Relaxed structures from a DFT study of a free-standing (100) film of 6 cation layers cut from β (C2/m) Ga2O3; indexed on a 12.2 × 3.0 × 5.8 Å cell, at +2% biaxial strain, bare

They can include metastable forms, forms that only their symmetry keeps from distorting, and reference structures, such as a clean host or a free molecule. Many lattices were held, and may come from another functional. Learned potentials proposed many of the starting structures, and made any amorphous part.

A bulk crystal (Ga2O3), relaxed in r2SCAN+rVV10 with the lattice of the film's plane held:
{"group": "C2/m", "cell": {"a": 11.992, "b": 3.103, "c": 5.929, "beta": 104.7}, "sites": [["Ga", "4i", 0.0944, 0, 0.7986], ["Ga", "4i", 0.158, 0.5, 0.3144], ["O", "4i", 0.0072, 0.5, 0.7475], ["O", "4i", 0.1661, 0, 0.1137], ["O", "4i", 0.1719, 0, 0.5604]]}

A film (12 Ga and 18 O atoms), relaxed in r2SCAN+rVV10:
30
Lattice="3.1029 0 0 0 5.9294 0 0 0 29.5" pbc="T T F"
O 1.546 1.489 6.987
O 1.546 4.013 7.001
Ga 3.097 2.748 7.25
Ga 1.545 5.719 7.801
O 3.097 5.728 8.836
O 3.097 2.735 9.137
Ga 1.545 2.766 10.132
Ga 3.097 5.633 10.771
O 1.546 4.427 10.922
O 1.546 1.089 10.956
O 3.099 2.537 12.805
O 3.098 5.848 12.77
Ga 1.547 1.307 12.934
Ga 3.099 4.187 13.64
O 1.547 4.218 14.652
O 1.547 1.203 14.847
Ga 3.099 1.235 15.86
Ga 1.548 4.115 16.565
O 3.099 2.884 16.695
O 3.099 5.502 16.73
O 1.548 4.33 18.543
O 1.548 0.992 18.578
Ga 3.1 5.715 18.729
Ga 1.549 2.652 19.368
O 3.1 2.683 20.362
O 3.1 5.618 20.665
Ga 1.548 5.627 21.7
Ga 3.101 2.668 22.25
O 1.549 1.404 22.499
O 1.549 3.928 22.513
